Relaxed surfaces of Ta3Cs3Bi2O12 (R-3m)

Miller indices refer to the conventional cell with roughly a = 7.5 Å, c = 26.7 Å. A slab's termination, or an adsorbate's site, needn't be the most stable one. Unless it was free, the lattice is the bulk crystal's, which may come from another functional.

A (0001) slab (12 Bi, 18 Cs, 72 O and 18 Ta atoms), relaxed in r2SCAN:
120
Lattice="7.4914 0 0 0 12.9755 0 0 0 41.6847" pbc="T T F"
Cs 0 0.831 9.146
Bi 3.746 11.462 9.291
Bi 0 5.273 9.351
O 2.201 12.42 10.237
O 5.291 12.42 10.237
O 0 3.441 10.276
O 1.54 6.088 10.403
O 5.952 6.088 10.403
O 3.746 9.739 10.366
Cs 3.746 3.25 10.455
Cs 0 9.295 10.478
O 1.378 1.608 11.897
O 6.114 1.608 11.897
O 0 12.193 11.926
O 3.746 5.678 12.146
O 2.332 8.107 12.171
O 5.159 8.107 12.171
Ta 1.886 12.691 12.242
Ta 5.606 12.691 12.242
Ta 0 2.982 12.259
Ta 3.746 9.46 12.346
O 3.746 0.286 12.434
Ta 1.876 6.228 12.367
Ta 5.616 6.228 12.367
O 2.349 10.826 12.538
O 5.142 10.826 12.538
O 1.396 4.312 12.591
O 6.095 4.312 12.591
O 0 6.71 12.696
Cs 3.746 2.875 13.973
Cs 0 9.566 14.007
O 0 2.552 14.23
O 1.557 12.899 14.201
O 5.935 12.899 14.201
O 2.196 6.377 14.38
O 5.296 6.377 14.38
O 3.746 9.137 14.356
Bi 0 0.763 15.211
Bi 3.746 7.335 15.32
Cs 0 5.026 15.799
Cs 3.746 10.895 17.367
Bi 0 8.575 17.847
Bi 3.746 2.24 17.912
O 0 6.786 18.836
O 1.553 9.529 18.782
O 5.939 9.529 18.782
O 3.746 0.431 18.864
O 2.191 3.091 18.922
O 5.3 3.091 18.922
Cs 0 0.093 19.106
Cs 3.746 6.332 19.109
O 3.746 9.224 20.49
O 2.357 11.624 20.517
O 5.134 11.624 20.517
O 0 2.693 20.682
O 1.401 5.128 20.661
O 6.091 5.128 20.661
Ta 3.746 0 20.842
Ta 0 6.488 20.842
Ta 1.867 9.726 20.79
Ta 5.624 9.726 20.79
Ta 1.867 3.249 20.895
Ta 5.624 3.249 20.895
O 1.401 7.848 21.024
O 6.091 7.848 21.024
O 0 10.282 21.002
O 2.357 1.351 21.168
O 5.134 1.351 21.168
O 3.746 3.752 21.195
Cs 3.746 6.643 22.575
Cs 0 12.882 22.579
O 0 6.19 22.848
O 2.191 9.885 22.763
O 5.3 9.885 22.763
O 3.746 12.545 22.821
O 1.553 3.446 22.903
O 5.939 3.446 22.903
Bi 0 4.401 23.838
Bi 3.746 10.736 23.772
Cs 3.746 2.081 24.317
Cs 0 7.95 25.886
Bi 3.746 5.64 26.365
Bi 0 12.212 26.474
O 3.746 3.838 27.329
O 2.196 6.598 27.304
O 5.296 6.598 27.304
O 1.557 0.076 27.484
O 5.935 0.076 27.484
O 0 10.424 27.454
Cs 0 3.41 27.678
Cs 3.746 10.101 27.712
O 0 6.266 28.989
O 2.349 2.15 29.147
O 5.142 2.15 29.147
O 1.396 8.664 29.094
O 6.095 8.664 29.094
Ta 3.746 3.515 29.339
Ta 1.876 6.748 29.317
Ta 5.616 6.748 29.317
O 3.746 12.69 29.251
Ta 1.886 0.284 29.442
Ta 5.606 0.284 29.442
Ta 0 9.993 29.426
O 2.332 4.869 29.513
O 5.159 4.869 29.513
O 3.746 7.298 29.539
O 0 0.783 29.759
O 1.378 11.367 29.787
O 6.114 11.367 29.787
Cs 0 3.68 31.207
Cs 3.746 9.726 31.229
O 3.746 3.236 31.319
O 1.54 6.887 31.281
O 5.952 6.887 31.281
O 2.201 0.555 31.448
O 5.291 0.555 31.448
O 0 9.535 31.408
Bi 0 7.702 32.334
Bi 3.746 1.513 32.394
Cs 0 12.145 32.539
